Relaxed crystal structures

HoFeI (R-3m), relaxed in r2SCAN+rVV10:
{"group": "R-3m", "cell": {"a": 3.924, "c": 35.043}, "sites": [["Ho", "6c", 0, 0, 0.0549], ["Fe", "6c", 0, 0, 0.3345], ["I", "6c", 0, 0, 0.2175]]}

Fe9Co7 (Pm-3m), relaxed in r2SCAN+rVV10:
{"group": "Pm-3m", "cell": {"a": 5.648}, "sites": [["Fe", "1a", 0, 0, 0], ["Fe", "8g", 0.2503, 0.2503, 0.2503], ["Co", "1b", 0.5, 0.5, 0.5], ["Co", "3c", 0, 0.5, 0.5], ["Co", "3d", 0.5, 0, 0]]}

Fe5Ge (P-3m1), relaxed in r2SCAN+rVV10:
{"group": "P-3m1", "cell": {"a": 4.053, "c": 4.983}, "sites": [["Fe", "1a", 0, 0, 0], ["Fe", "2d", "1/3", "2/3", 0.1737], ["Fe", "2d", "1/3", "2/3", 0.6818], ["Ge", "1b", 0, 0, 0.5]]}

Y3MnAu5 (R-3), relaxed in r2SCAN+rVV10:
{"group": "R-3", "cell": {"a": 8.475, "c": 18.074}, "sites": [["Y", "18f", 0.0103, 0.2894, 0.0987], ["Mn", "6c", 0, 0, 0.3459], ["Au", "3a", 0, 0, 0], ["Au", "3b", 0, 0, 0.5], ["Au", "6c", 0, 0, 0.1988], ["Au", "18f", 0.0039, 0.3856, 0.9367]]}

ErMn2Ge2 (I4/mmm), relaxed in r2SCAN+rVV10:
{"group": "I4/mmm", "cell": {"a": 4.027, "c": 10.821}, "sites": [["Er", "2a", 0, 0, 0], ["Mn", "4d", 0, 0.5, 0.25], ["Ge", "4e", 0, 0, 0.3853]]}

ErMn2Ge2 (I4/mmm), relaxed in vdW-DF-cx:
{"group": "I4/mmm", "cell": {"a": 3.871, "c": 10.663}, "sites": [["Er", "2a", 0, 0, 0], ["Mn", "4d", 0, 0.5, 0.25], ["Ge", "4e", 0, 0, 0.3821]]}

Mn2VGe (Fm-3m), relaxed in r2SCAN+rVV10:
{"group": "Fm-3m", "cell": {"a": 6.035}, "sites": [["Mn", "8c", 0.25, 0.25, 0.25], ["V", "4a", 0, 0, 0], ["Ge", "4b", 0.5, 0.5, 0.5]]}
